Relaxed crystal structures

MgNi3B2 (P6/mmm), no spin, relaxed in r2SCAN:
{"group": "P6/mmm", "cell": {"a": 4.838, "c": 2.992}, "sites": [["Mg", "1a", 0, 0, 0], ["Ni", "3g", 0.5, 0, 0.5], ["B", "2c", "1/3", "2/3", 0]]}
